Relaxed structures from a DFT study of the etch step (*O)SiF3 + HF(g) + H2O(g) → *OH + H2O(g) + SiF4(g) (HF breaking the last Si-O back bond, with H2O as the proton's relay; once the site has reacted with 1 HF) on α-quartz SiO2(0001) with 9.7 F per nm²

They can include metastable forms, forms that only their symmetry keeps from distorting, and reference structures, such as a clean host or a free molecule. Many lattices were held, and may come from another functional. Learned potentials proposed many of the starting structures, and made any amorphous part.

A slab (15 F, 15 H, 70 O and 35 Si atoms), relaxed in r2SCAN+rVV10 with the first 56 atoms held:
135
Lattice="12.8783 0 0 -6.4392 11.153 0 0 0 27.5" pbc="T T F"
O 4.898 0.035 6
H 0.004 0.703 6.009
O 0.299 1.628 6
H 8.283 2.296 6.009
O 8.578 3.221 6
H 3.683 3.89 6.009
O 3.978 4.815 6
H -0.916 5.483 6.009
O -0.621 6.408 6
H 7.363 7.076 6.009
O 7.658 8.001 6
H 2.764 8.669 6.009
O 3.058 9.595 6
H -1.836 10.263 6.009
H 6.634 0.006 6.192
H 2.035 1.599 6.192
H 10.314 3.192 6.192
H 5.714 4.786 6.192
H 1.115 6.379 6.192
H -3.484 7.972 6.192
H 4.794 9.565 6.192
O 7.541 0.274 6.441
O 2.942 1.867 6.441
O -1.658 3.46 6.441
O 6.621 5.053 6.441
O 2.022 6.647 6.441
O -2.578 8.24 6.441
O 5.701 9.833 6.441
Si 4.106 0.968 7.098
Si -0.493 2.562 7.098
Si 7.786 4.155 7.098
Si 3.187 5.748 7.098
Si -1.413 7.341 7.098
Si 6.866 8.935 7.098
Si 2.267 10.528 7.098
O 9.677 0.513 7.697
O 5.077 2.107 7.697
O 0.478 3.7 7.697
O 8.757 5.293 7.697
O 4.157 6.887 7.697
O -0.442 8.48 7.697
O -5.042 10.073 7.697
O -0.869 1.538 8.291
O 7.41 3.131 8.291
O 2.81 4.724 8.291
O -1.789 6.317 8.291
O 6.49 7.911 8.291
O 1.891 9.504 8.291
O -2.709 11.097 8.291
Si 10.744 0.739 8.89
Si 6.144 2.333 8.89
Si 1.545 3.926 8.89
Si -3.054 5.519 8.89
Si 5.225 7.113 8.89
Si 0.625 8.706 8.89
Si -3.974 10.299 8.89
O 6.634 0.919 9.492
O 2.049 2.524 9.513
O 10.323 4.111 9.495
O 5.729 5.705 9.49
O 1.126 7.296 9.49
O -3.464 8.893 9.49
O 4.794 10.475 9.483
O 10.051 1.577 10.089
O 5.451 3.173 10.085
O 0.847 4.765 10.085
O 9.122 6.367 10.082
O 4.489 7.936 10.067
O -0.079 9.54 10.085
O -4.678 11.142 10.074
Si 1.72 1.471 10.701
Si 9.998 3.073 10.69
Si 5.404 4.667 10.687
Si 0.805 6.259 10.688
Si -3.8 7.864 10.693
Si 4.428 9.431 10.663
Si -0.142 11.034 10.685
O 2.949 9.716 11.243
O 4.828 0.141 11.299
O 0.248 1.747 11.304
O 8.531 3.335 11.305
O 3.938 4.929 11.304
O -0.66 6.519 11.307
O 7.616 8.169 11.303
O 7.374 0.083 11.877
O 2.792 1.645 11.903
O -1.795 3.269 11.875
O 6.496 4.872 11.862
O 1.897 6.453 11.866
O -2.71 8.038 11.873
O 5.473 9.589 11.874
Si 4.135 0.983 12.494
Si -0.483 2.566 12.488
Si 7.807 4.174 12.484
Si 3.208 5.752 12.49
Si -1.396 7.346 12.487
Si 6.847 8.982 12.471
Si 2.259 10.529 12.458
O 9.694 0.503 13.05
O 5.121 2.16 13.016
O -5.099 10.197 12.977
O 0.497 3.69 13.105
O 8.793 5.308 13.073
O 4.189 6.882 13.094
O -0.408 8.478 13.083
O -0.866 1.549 13.688
O 7.43 3.183 13.702
O 2.824 4.741 13.69
O -1.767 6.346 13.7
O 6.504 7.976 13.691
O 1.919 9.518 13.671
O 3.88 0.016 13.753
H -5.411 10.681 13.753
Si 10.784 0.668 14.222
Si 6.206 2.284 14.204
Si 1.62 3.85 14.249
Si -2.987 5.464 14.241
Si 5.312 7.059 14.237
Si 0.721 8.613 14.223
F 6.757 0.862 14.603
F 5.9 5.655 14.643
F 1.289 7.201 14.622
F 2.187 2.439 14.668
F 10.443 4.054 14.672
F 4.932 10.423 14.654
F -2.863 8.929 14.997
Si -2.976 10.488 15.124
F 10.125 1.305 15.488
F 5.534 2.89 15.481
F 0.989 4.483 15.532
F 9.24 6.12 15.504
F 4.665 7.678 15.52
F 0.097 9.245 15.512
F -4.46 10.835 15.525
F -2.064 10.987 16.289

A slab (16 F, 18 H, 71 O and 35 Si atoms), relaxed in r2SCAN+rVV10 with the first 56 atoms held:
140
Lattice="12.8783 0 0 -6.4392 11.153 0 0 0 27.5" pbc="T T F"
O 4.898 0.035 6
H 0.004 0.703 6.009
O 0.299 1.628 6
H 8.283 2.296 6.009
O 8.578 3.221 6
H 3.683 3.89 6.009
O 3.978 4.815 6
H -0.916 5.483 6.009
O -0.621 6.408 6
H 7.363 7.076 6.009
O 7.658 8.001 6
H 2.764 8.669 6.009
O 3.058 9.595 6
H -1.836 10.263 6.009
H 6.634 0.006 6.192
H 2.035 1.599 6.192
H 10.314 3.192 6.192
H 5.714 4.786 6.192
H 1.115 6.379 6.192
H -3.484 7.972 6.192
H 4.794 9.565 6.192
O 7.541 0.274 6.441
O 2.942 1.867 6.441
O -1.658 3.46 6.441
O 6.621 5.053 6.441
O 2.022 6.647 6.441
O -2.578 8.24 6.441
O 5.701 9.833 6.441
Si 4.106 0.968 7.098
Si -0.493 2.562 7.098
Si 7.786 4.155 7.098
Si 3.187 5.748 7.098
Si -1.413 7.341 7.098
Si 6.866 8.935 7.098
Si 2.267 10.528 7.098
O 9.677 0.513 7.697
O 5.077 2.107 7.697
O 0.478 3.7 7.697
O 8.757 5.293 7.697
O 4.157 6.887 7.697
O -0.442 8.48 7.697
O -5.042 10.073 7.697
O -0.869 1.538 8.291
O 7.41 3.131 8.291
O 2.81 4.724 8.291
O -1.789 6.317 8.291
O 6.49 7.911 8.291
O 1.891 9.504 8.291
O -2.709 11.097 8.291
Si 10.744 0.739 8.89
Si 6.144 2.333 8.89
Si 1.545 3.926 8.89
Si -3.054 5.519 8.89
Si 5.225 7.113 8.89
Si 0.625 8.706 8.89
Si -3.974 10.299 8.89
O -3.471 8.878 9.445
O 6.641 0.911 9.462
O 2.061 2.521 9.507
O 10.321 4.116 9.515
O 5.693 5.703 9.515
O 1.112 7.284 9.47
O 4.81 10.486 9.497
O 10.043 1.579 10.084
O 5.456 3.165 10.095
O 0.865 4.756 10.097
O 9.117 6.365 10.082
O 4.508 7.952 10.075
O -0.058 9.535 10.094
O -4.671 11.13 10.085
Si 1.74 1.47 10.696
Si 9.999 3.067 10.704
Si 5.389 4.654 10.709
Si 0.822 6.258 10.683
Si -3.735 7.87 10.677
Si 4.462 9.444 10.683
Si -0.151 11.041 10.664
O 4.815 0.145 11.241
O 0.253 1.733 11.277
O 8.539 3.33 11.335
O 2.998 9.746 11.291
O 3.938 4.88 11.379
O -0.615 6.469 11.36
O 7.726 8.205 11.372
O 7.372 0.121 11.848
O 1.942 6.499 11.824
O -2.569 8.07 11.753
O 2.777 1.603 11.923
O -1.789 3.23 11.893
O 6.495 4.864 11.87
O 5.548 9.594 11.871
Si 4.055 0.796 12.525
Si -0.472 2.519 12.483
Si 7.789 4.152 12.507
Si 3.2 5.773 12.509
Si -1.356 7.348 12.505
Si 6.872 8.932 12.518
Si 2.258 10.594 12.453
O 9.668 0.601 13.035
O 5.037 1.958 13.145
O 0.51 3.613 13.132
O 8.748 5.273 13.148
O 4.2 6.884 13.109
O -0.338 8.435 13.123
O -5.191 10.212 13.177
H -5.752 10.971 13.416
O -0.814 1.435 13.645
O -2.704 10.855 13.609
O 7.354 3.128 13.685
O 2.713 4.851 13.747
O -1.8 6.347 13.686
O 6.526 7.876 13.671
O 1.91 9.64 13.699
Si 10.772 0.655 14.204
Si 6.207 2.157 14.206
F -3.413 8.643 14.194
Si 1.402 4.157 14.343
Si -2.985 5.454 14.269
Si 5.319 7.018 14.262
Si 0.765 8.677 14.264
F 10.485 4.036 14.641
F 4.81 10.362 14.6
F 6.844 0.798 14.673
F 5.849 5.59 14.672
F 1.482 7.34 14.675
Si -3.815 10.143 14.711
F 1.988 0.549 14.998
F 0.505 5.068 15.245
F 1.923 3.036 15.321
F 10.19 1.332 15.486
F 5.562 2.748 15.544
F 4.697 7.655 15.546
F 9.284 6.041 15.581
F 0.114 9.268 15.556
F -5.02 9.546 15.634
F -2.705 10.238 15.999
H 2.811 1.497 16.169
H 4.323 1.919 16.447
H 3.794 0.338 16.547
O 3.591 1.351 16.771

A slab (16 F, 18 H, 71 O and 35 Si atoms), relaxed in r2SCAN+rVV10 with the first 56 atoms held:
140
Lattice="12.8783 0 0 -6.4392 11.153 0 0 0 27.5" pbc="T T F"
O 4.898 0.035 6
H 0.004 0.703 6.009
O 0.299 1.628 6
H 8.283 2.296 6.009
O 8.578 3.221 6
H 3.683 3.89 6.009
O 3.978 4.815 6
H -0.916 5.483 6.009
O -0.621 6.408 6
H 7.363 7.076 6.009
O 7.658 8.001 6
H 2.764 8.669 6.009
O 3.058 9.595 6
H -1.836 10.263 6.009
H 6.634 0.006 6.192
H 2.035 1.599 6.192
H 10.314 3.192 6.192
H 5.714 4.786 6.192
H 1.115 6.379 6.192
H -3.484 7.972 6.192
H 4.794 9.565 6.192
O 7.541 0.274 6.441
O 2.942 1.867 6.441
O -1.658 3.46 6.441
O 6.621 5.053 6.441
O 2.022 6.647 6.441
O -2.578 8.24 6.441
O 5.701 9.833 6.441
Si 4.106 0.968 7.098
Si -0.493 2.562 7.098
Si 7.786 4.155 7.098
Si 3.187 5.748 7.098
Si -1.413 7.341 7.098
Si 6.866 8.935 7.098
Si 2.267 10.528 7.098
O 9.677 0.513 7.697
O 5.077 2.107 7.697
O 0.478 3.7 7.697
O 8.757 5.293 7.697
O 4.157 6.887 7.697
O -0.442 8.48 7.697
O -5.042 10.073 7.697
O -0.869 1.538 8.291
O 7.41 3.131 8.291
O 2.81 4.724 8.291
O -1.789 6.317 8.291
O 6.49 7.911 8.291
O 1.891 9.504 8.291
O -2.709 11.097 8.291
Si 10.744 0.739 8.89
Si 6.144 2.333 8.89
Si 1.545 3.926 8.89
Si -3.054 5.519 8.89
Si 5.225 7.113 8.89
Si 0.625 8.706 8.89
Si -3.974 10.299 8.89
O 6.667 0.922 9.473
O 2.038 2.517 9.498
O 10.321 4.112 9.498
O 5.729 5.704 9.494
O 1.124 7.298 9.498
O -3.475 8.89 9.497
O 4.79 10.474 9.482
O 10.054 1.578 10.092
O 5.456 3.166 10.094
O 0.85 4.766 10.088
O 9.116 6.361 10.084
O 4.494 7.939 10.07
O -0.078 9.542 10.083
O -4.679 11.139 10.074
Si 1.709 1.472 10.692
Si 10.008 3.073 10.696
Si 5.403 4.665 10.687
Si 0.805 6.258 10.693
Si -3.823 7.858 10.694
Si 4.436 9.434 10.67
Si -0.139 11.044 10.662
O 4.824 0.19 11.22
O 2.951 9.713 11.249
O 0.237 1.742 11.292
O 8.543 3.331 11.323
O 3.936 4.924 11.303
O -0.662 6.519 11.314
O 7.6 8.149 11.317
O 7.357 0.077 11.879
O 2.797 1.672 11.872
O -1.779 3.277 11.873
O 6.491 4.854 11.872
O 1.893 6.451 11.877
O -2.73 8.024 11.878
O 5.48 9.605 11.877
Si 4.092 0.917 12.469
Si -0.481 2.544 12.495
Si 7.793 4.146 12.498
Si 3.212 5.751 12.49
Si -1.416 7.335 12.487
Si 6.862 9.02 12.484
Si 2.249 10.527 12.455
O -5.208 10.291 12.998
O 9.669 0.504 13.058
O 5.064 2.037 13.133
O 0.519 3.652 13.117
O 8.766 5.265 13.14
O 4.199 6.881 13.081
O -0.441 8.466 13.107
H -4.274 10.316 13.297
O -2.728 10.937 13.547
O 11.982 1.549 13.694
O 7.391 3.131 13.692
O 2.832 4.743 13.694
O -1.785 6.331 13.701
O 6.506 7.994 13.696
O 1.895 9.513 13.668
Si 10.771 0.653 14.224
Si 6.207 2.214 14.24
Si 1.651 3.816 14.247
Si -2.955 5.39 14.248
Si 5.313 7.077 14.234
Si 0.699 8.617 14.225
H -2.532 11.045 14.516
F 10.514 3.978 14.61
F 6.807 0.815 14.667
F 2.257 2.422 14.67
F 5.895 5.672 14.657
F 1.253 7.216 14.675
F 4.869 10.397 14.669
F -3.625 8.642 14.967
F 10.107 1.297 15.49
F 1.023 4.431 15.544
F 4.623 7.685 15.502
F 0.077 9.274 15.52
F 5.581 2.808 15.555
F 9.341 5.969 15.587
O -2.136 11.051 16.088
H -1.235 10.715 16.192
Si -4.361 8.843 16.338
F -4.97 10.279 16.391
F 7.358 7.806 16.482
H 4.264 0.741 16.554
F -3.349 8.629 17.506

A slab (16 F, 18 H, 71 O and 35 Si atoms), relaxed in r2SCAN+rVV10 with the first 56 atoms held:
140
Lattice="12.8783 0 0 -6.4392 11.153 0 0 0 27.5" pbc="T T F"
O 4.898 0.035 6
H 0.004 0.703 6.009
O 0.299 1.628 6
H 8.283 2.296 6.009
O 8.578 3.221 6
H 3.683 3.89 6.009
O 3.978 4.815 6
H -0.916 5.483 6.009
O -0.621 6.408 6
H 7.363 7.076 6.009
O 7.658 8.001 6
H 2.764 8.669 6.009
O 3.058 9.595 6
H -1.836 10.263 6.009
H 6.634 0.006 6.192
H 2.035 1.599 6.192
H 10.314 3.192 6.192
H 5.714 4.786 6.192
H 1.115 6.379 6.192
H -3.484 7.972 6.192
H 4.794 9.565 6.192
O 7.541 0.274 6.441
O 2.942 1.867 6.441
O -1.658 3.46 6.441
O 6.621 5.053 6.441
O 2.022 6.647 6.441
O -2.578 8.24 6.441
O 5.701 9.833 6.441
Si 4.106 0.968 7.098
Si -0.493 2.562 7.098
Si 7.786 4.155 7.098
Si 3.187 5.748 7.098
Si -1.413 7.341 7.098
Si 6.866 8.935 7.098
Si 2.267 10.528 7.098
O 9.677 0.513 7.697
O 5.077 2.107 7.697
O 0.478 3.7 7.697
O 8.757 5.293 7.697
O 4.157 6.887 7.697
O -0.442 8.48 7.697
O -5.042 10.073 7.697
O -0.869 1.538 8.291
O 7.41 3.131 8.291
O 2.81 4.724 8.291
O -1.789 6.317 8.291
O 6.49 7.911 8.291
O 1.891 9.504 8.291
O -2.709 11.097 8.291
Si 10.744 0.739 8.89
Si 6.144 2.333 8.89
Si 1.545 3.926 8.89
Si -3.054 5.519 8.89
Si 5.225 7.113 8.89
Si 0.625 8.706 8.89
Si -3.974 10.299 8.89
O 6.639 0.921 9.495
O 2.064 2.524 9.501
O 10.322 4.113 9.501
O 5.733 5.706 9.49
O 1.124 7.295 9.49
O -3.467 8.895 9.496
O 4.789 10.473 9.483
O 10.06 1.58 10.094
O 5.447 3.172 10.083
O 0.848 4.762 10.088
O 9.117 6.368 10.08
O 4.485 7.936 10.065
O -0.08 9.539 10.084
O -4.682 11.145 10.07
Si 1.722 1.477 10.689
Si 10.007 3.074 10.7
Si 5.401 4.667 10.683
Si 0.799 6.258 10.687
Si -3.809 7.863 10.694
Si 4.416 9.43 10.663
Si -0.142 11.033 10.684
O 2.937 9.717 11.241
O 4.822 0.14 11.284
O 0.256 1.779 11.282
O 8.538 3.328 11.317
O 3.933 4.935 11.293
O -0.669 6.518 11.301
O 7.608 8.17 11.304
O 7.359 0.07 11.891
O 2.791 1.642 11.895
O -1.783 3.283 11.881
O 6.492 4.862 11.861
O 1.886 6.451 11.87
O -2.723 8.029 11.881
O 5.457 9.584 11.878
Si 4.127 0.969 12.483
Si -0.485 2.547 12.495
Si 7.801 4.164 12.489
Si 3.2 5.747 12.484
Si -1.407 7.334 12.486
Si 6.833 8.981 12.471
Si 2.248 10.515 12.469
O 5.107 2.138 13.03
O -5.119 10.2 12.98
O 9.665 0.484 13.08
O 8.779 5.3 13.085
O 4.178 6.877 13.093
O -0.428 8.469 13.089
O 0.491 3.639 13.18
O 11.999 1.468 13.619
O 7.413 3.174 13.707
O 2.822 4.727 13.673
O -1.773 6.33 13.696
O 6.495 7.969 13.689
O 1.908 9.483 13.665
H -5.485 10.733 13.7
O -2.573 11.127 13.723
Si 10.775 0.652 14.243
Si 6.192 2.279 14.214
Si -2.99 5.447 14.244
Si 5.305 7.05 14.233
Si 0.699 8.605 14.23
Si 1.668 3.788 14.265
F 6.735 0.863 14.644
F 2.33 2.394 14.609
F 5.894 5.642 14.631
F 10.438 4.036 14.669
F 1.24 7.191 14.659
F 4.887 10.397 14.687
F -2.774 8.937 15.078
Si -2.995 10.486 15.107
F 10.112 1.334 15.479
F 5.507 2.895 15.484
F 9.248 6.109 15.51
F 4.66 7.651 15.526
F 0.077 9.271 15.506
F -4.488 10.765 15.511
F 1.14 4.39 15.61
F 0.058 1.684 16.212
F -2.155 11.126 16.277
H 0.849 1.667 16.75
H 2.971 1.347 17.325
O 2.179 1.791 17.652
H 2.432 2.712 17.776

A slab (16 F, 18 H, 71 O and 35 Si atoms), relaxed in r2SCAN+rVV10 with the first 56 atoms held:
140
Lattice="12.8783 0 0 -6.4392 11.153 0 0 0 27.5" pbc="T T F"
O 4.898 0.035 6
H 0.004 0.703 6.009
O 0.299 1.628 6
H 8.283 2.296 6.009
O 8.578 3.221 6
H 3.683 3.89 6.009
O 3.978 4.815 6
H -0.916 5.483 6.009
O -0.621 6.408 6
H 7.363 7.076 6.009
O 7.658 8.001 6
H 2.764 8.669 6.009
O 3.058 9.595 6
H -1.836 10.263 6.009
H 6.634 0.006 6.192
H 2.035 1.599 6.192
H 10.314 3.192 6.192
H 5.714 4.786 6.192
H 1.115 6.379 6.192
H -3.484 7.972 6.192
H 4.794 9.565 6.192
O 7.541 0.274 6.441
O 2.942 1.867 6.441
O -1.658 3.46 6.441
O 6.621 5.053 6.441
O 2.022 6.647 6.441
O -2.578 8.24 6.441
O 5.701 9.833 6.441
Si 4.106 0.968 7.098
Si -0.493 2.562 7.098
Si 7.786 4.155 7.098
Si 3.187 5.748 7.098
Si -1.413 7.341 7.098
Si 6.866 8.935 7.098
Si 2.267 10.528 7.098
O 9.677 0.513 7.697
O 5.077 2.107 7.697
O 0.478 3.7 7.697
O 8.757 5.293 7.697
O 4.157 6.887 7.697
O -0.442 8.48 7.697
O -5.042 10.073 7.697
O -0.869 1.538 8.291
O 7.41 3.131 8.291
O 2.81 4.724 8.291
O -1.789 6.317 8.291
O 6.49 7.911 8.291
O 1.891 9.504 8.291
O -2.709 11.097 8.291
Si 10.744 0.739 8.89
Si 6.144 2.333 8.89
Si 1.545 3.926 8.89
Si -3.054 5.519 8.89
Si 5.225 7.113 8.89
Si 0.625 8.706 8.89
Si -3.974 10.299 8.89
O 6.635 0.92 9.49
O 2.051 2.524 9.511
O 10.334 4.108 9.477
O 5.712 5.702 9.499
O 1.125 7.301 9.501
O -3.462 8.891 9.486
O 4.794 10.473 9.478
O 10.046 1.573 10.085
O 5.447 3.168 10.087
O 0.848 4.768 10.082
O 9.126 6.365 10.086
O 4.49 7.937 10.067
O -0.079 9.545 10.084
O -4.673 11.141 10.077
Si 1.721 1.473 10.701
Si 10.001 3.073 10.673
Si 5.388 4.661 10.693
Si 0.806 6.257 10.696
Si -3.793 7.865 10.692
Si 4.426 9.432 10.659
Si -0.136 11.039 10.688
O 2.949 9.711 11.243
O 4.844 0.159 11.32
O 0.244 1.741 11.292
O 8.526 3.35 11.26
O 3.929 4.905 11.333
O -0.661 6.515 11.315
O 7.621 8.172 11.297
O 7.387 0.092 11.873
O 2.799 1.651 11.898
O -1.804 3.269 11.863
O 6.488 4.868 11.863
O 1.899 6.449 11.875
O -2.704 8.042 11.872
O 5.474 9.591 11.868
Si 4.132 0.993 12.51
Si -0.474 2.586 12.47
Si 7.813 4.171 12.454
Si 3.186 5.719 12.519
Si -1.393 7.346 12.492
Si 6.853 8.994 12.458
Si 2.269 10.534 12.457
O 9.714 0.504 13.037
O 0.504 3.726 13.041
O 8.793 5.308 13.048
O -5.095 10.205 12.968
O 5.105 2.171 13.068
O 4.186 6.846 13.12
O -0.397 8.472 13.086
O -0.859 1.578 13.681
O 7.465 3.153 13.659
O 2.788 4.732 13.727
O -1.78 6.357 13.709
O 6.507 7.982 13.678
O 1.924 9.531 13.674
O 3.865 0.015 13.757
H -5.391 10.685 13.753
Si 10.804 0.68 14.207
Si 6.244 2.276 14.202
Si -3 5.463 14.228
Si 5.346 7.031 14.21
Si 0.724 8.629 14.23
Si 1.558 3.856 14.276
F 6.771 0.845 14.597
F 2.014 2.389 14.626
F 5.98 5.635 14.603
F 4.961 10.434 14.635
F 10.422 4.053 14.666
F 1.306 7.231 14.657
F -2.82 8.944 15.034
Si -2.974 10.502 15.141
F 0.761 4.514 15.447
F 10.131 1.295 15.478
F 5.68 2.923 15.515
F 9.193 6.11 15.481
F 0.089 9.276 15.507
F -4.471 10.801 15.529
F 4.745 7.588 15.557
F -2.077 11.043 16.299
F 3.092 3.882 16.449
H 3.829 4.387 16.818
H 5.781 4.893 16.811
H 4.945 6.114 17.217
O 5.042 5.166 17.368

A slab (16 F, 18 H, 71 O and 35 Si atoms), relaxed in r2SCAN+rVV10 with the first 56 atoms held:
140
Lattice="12.8783 0 0 -6.4392 11.153 0 0 0 27.5" pbc="T T F"
O 4.898 0.035 6
H 0.004 0.703 6.009
O 0.299 1.628 6
H 8.283 2.296 6.009
O 8.578 3.221 6
H 3.683 3.89 6.009
O 3.978 4.815 6
H -0.916 5.483 6.009
O -0.621 6.408 6
H 7.363 7.076 6.009
O 7.658 8.001 6
H 2.764 8.669 6.009
O 3.058 9.595 6
H -1.836 10.263 6.009
H 6.634 0.006 6.192
H 2.035 1.599 6.192
H 10.314 3.192 6.192
H 5.714 4.786 6.192
H 1.115 6.379 6.192
H -3.484 7.972 6.192
H 4.794 9.565 6.192
O 7.541 0.274 6.441
O 2.942 1.867 6.441
O -1.658 3.46 6.441
O 6.621 5.053 6.441
O 2.022 6.647 6.441
O -2.578 8.24 6.441
O 5.701 9.833 6.441
Si 4.106 0.968 7.098
Si -0.493 2.562 7.098
Si 7.786 4.155 7.098
Si 3.187 5.748 7.098
Si -1.413 7.341 7.098
Si 6.866 8.935 7.098
Si 2.267 10.528 7.098
O 9.677 0.513 7.697
O 5.077 2.107 7.697
O 0.478 3.7 7.697
O 8.757 5.293 7.697
O 4.157 6.887 7.697
O -0.442 8.48 7.697
O -5.042 10.073 7.697
O -0.869 1.538 8.291
O 7.41 3.131 8.291
O 2.81 4.724 8.291
O -1.789 6.317 8.291
O 6.49 7.911 8.291
O 1.891 9.504 8.291
O -2.709 11.097 8.291
Si 10.744 0.739 8.89
Si 6.144 2.333 8.89
Si 1.545 3.926 8.89
Si -3.054 5.519 8.89
Si 5.225 7.113 8.89
Si 0.625 8.706 8.89
Si -3.974 10.299 8.89
O 6.638 0.919 9.49
O 2.05 2.524 9.513
O 10.323 4.11 9.493
O 5.728 5.704 9.489
O 1.124 7.296 9.49
O -3.466 8.892 9.49
O 4.795 10.474 9.481
O 10.052 1.577 10.09
O 5.451 3.172 10.086
O 0.846 4.765 10.085
O 9.122 6.366 10.083
O 4.489 7.936 10.067
O -0.077 9.541 10.085
O -4.676 11.142 10.076
Si 1.724 1.472 10.702
Si 9.999 3.073 10.69
Si 5.404 4.667 10.686
Si 0.801 6.259 10.687
Si -3.801 7.864 10.693
Si 4.428 9.431 10.661
Si -0.139 11.036 10.684
O 2.947 9.713 11.237
O 4.831 0.146 11.294
O 0.251 1.748 11.304
O 8.534 3.336 11.308
O 3.937 4.928 11.304
O -0.663 6.518 11.309
O 7.613 8.165 11.3
O 7.379 0.085 11.876
O 2.797 1.648 11.903
O -1.791 3.273 11.872
O 6.497 4.873 11.86
O 1.896 6.454 11.864
O -2.71 8.04 11.873
O 5.472 9.588 11.872
Si 4.136 0.979 12.496
Si -0.478 2.57 12.486
Si 7.809 4.18 12.484
Si 3.21 5.759 12.484
Si -1.396 7.349 12.489
Si 6.848 8.983 12.469
Si 2.263 10.527 12.454
O 9.709 0.497 13.039
O 5.123 2.158 13.02
O -5.097 10.198 12.968
O 0.505 3.695 13.099
O 8.794 5.314 13.071
O 4.192 6.891 13.08
O -0.4 8.478 13.078
O 3.88 0.01 13.746
O -0.864 1.564 13.694
O 7.43 3.191 13.705
O 2.827 4.756 13.694
O -1.767 6.352 13.704
O 6.503 7.983 13.695
O 1.926 9.519 13.669
H -5.362 10.642 13.783
Si 10.788 0.674 14.216
Si 6.212 2.282 14.202
Si 1.621 3.864 14.245
Si -2.993 5.477 14.246
Si 5.309 7.065 14.232
Si 0.723 8.62 14.222
F 6.775 0.864 14.599
F 5.889 5.656 14.635
F 1.288 7.21 14.635
F 2.193 2.458 14.683
F 10.437 4.066 14.679
F 4.945 10.44 14.67
F -2.78 8.933 14.954
Si -2.946 10.477 15.134
F 10.114 1.316 15.474
F 5.543 2.877 15.488
F 0.982 4.492 15.528
F 9.226 6.133 15.502
F 4.646 7.674 15.512
F 0.101 9.264 15.507
F -4.434 10.858 15.499
F -2.016 11.089 16.24
F -3.569 9.243 17.507
H -3.657 10.04 18.031
H 3.47 0.814 18.296
H 1.94 0.81 18.367
O 2.721 0.342 18.68

A slab (16 F, 18 H, 71 O and 35 Si atoms), relaxed in r2SCAN+rVV10 with the first 56 atoms held:
140
Lattice="12.8783 0 0 -6.4392 11.153 0 0 0 27.5" pbc="T T F"
O 4.898 0.035 6
H 0.004 0.703 6.009
O 0.299 1.628 6
H 8.283 2.296 6.009
O 8.578 3.221 6
H 3.683 3.89 6.009
O 3.978 4.815 6
H -0.916 5.483 6.009
O -0.621 6.408 6
H 7.363 7.076 6.009
O 7.658 8.001 6
H 2.764 8.669 6.009
O 3.058 9.595 6
H -1.836 10.263 6.009
H 6.634 0.006 6.192
H 2.035 1.599 6.192
H 10.314 3.192 6.192
H 5.714 4.786 6.192
H 1.115 6.379 6.192
H -3.484 7.972 6.192
H 4.794 9.565 6.192
O 7.541 0.274 6.441
O 2.942 1.867 6.441
O -1.658 3.46 6.441
O 6.621 5.053 6.441
O 2.022 6.647 6.441
O -2.578 8.24 6.441
O 5.701 9.833 6.441
Si 4.106 0.968 7.098
Si -0.493 2.562 7.098
Si 7.786 4.155 7.098
Si 3.187 5.748 7.098
Si -1.413 7.341 7.098
Si 6.866 8.935 7.098
Si 2.267 10.528 7.098
O 9.677 0.513 7.697
O 5.077 2.107 7.697
O 0.478 3.7 7.697
O 8.757 5.293 7.697
O 4.157 6.887 7.697
O -0.442 8.48 7.697
O -5.042 10.073 7.697
O -0.869 1.538 8.291
O 7.41 3.131 8.291
O 2.81 4.724 8.291
O -1.789 6.317 8.291
O 6.49 7.911 8.291
O 1.891 9.504 8.291
O -2.709 11.097 8.291
Si 10.744 0.739 8.89
Si 6.144 2.333 8.89
Si 1.545 3.926 8.89
Si -3.054 5.519 8.89
Si 5.225 7.113 8.89
Si 0.625 8.706 8.89
Si -3.974 10.299 8.89
O 6.633 0.917 9.486
O 2.052 2.523 9.509
O 10.329 4.111 9.491
O 5.723 5.703 9.493
O 1.124 7.295 9.484
O -3.467 8.891 9.489
O 4.797 10.477 9.486
O 10.047 1.577 10.085
O 5.449 3.169 10.087
O 0.847 4.765 10.084
O 9.122 6.365 10.084
O 4.492 7.938 10.067
O -0.081 9.539 10.086
O -4.672 11.141 10.078
Si 1.72 1.474 10.698
Si 10.002 3.073 10.686
Si 5.394 4.665 10.689
Si 0.805 6.26 10.685
Si -3.8 7.863 10.693
Si 4.431 9.431 10.665
Si -0.139 11.035 10.681
O 2.95 9.712 11.241
O 4.836 0.15 11.304
O 0.245 1.739 11.293
O 8.532 3.342 11.291
O 3.93 4.922 11.311
O -0.662 6.523 11.302
O 7.619 8.166 11.307
O 7.382 0.087 11.867
O 2.793 1.651 11.901
O -1.795 3.262 11.873
O 6.49 4.866 11.862
O 1.899 6.47 11.856
O -2.709 8.042 11.873
O 5.474 9.585 11.878
Si 4.132 0.99 12.492
Si -0.472 2.568 12.482
Si 7.809 4.176 12.473
Si 3.191 5.745 12.495
Si -1.395 7.347 12.483
Si 6.841 8.964 12.479
Si 2.262 10.528 12.454
O 9.699 0.503 13.039
O 5.115 2.156 13.048
O -5.106 10.176 13.006
O 0.511 3.685 13.083
O 8.789 5.31 13.067
O 4.181 6.867 13.103
O -0.412 8.482 13.083
O 3.859 0.011 13.742
O -0.855 1.54 13.677
O 7.447 3.17 13.686
O 2.78 4.746 13.682
O -1.77 6.348 13.696
O 6.498 7.945 13.686
O 1.916 9.523 13.669
H -5.491 10.726 13.7
Si 10.79 0.669 14.209
Si 6.246 2.249 14.192
Si -2.987 5.461 14.233
Si 5.309 7.026 14.243
Si 0.713 8.627 14.226
Si 1.581 3.882 14.29
F 6.804 0.815 14.542
F 5.908 5.621 14.632
F 2.099 2.45 14.716
F 10.436 4.047 14.659
F 1.274 7.224 14.653
F 4.931 10.423 14.651
F -2.867 8.967 15.077
Si -3.021 10.523 15.118
F 10.126 1.312 15.471
F 5.637 2.793 15.53
F 0.789 4.531 15.469
F 9.241 6.115 15.499
F 4.687 7.651 15.535
F 0.076 9.283 15.501
F -4.494 10.874 15.54
F 3.314 4.352 16.297
F -2.117 11.097 16.279
H 3.491 3.599 16.873
H 4.085 1.626 17.334
O 3.779 2.397 17.829
H 4.511 2.631 18.409
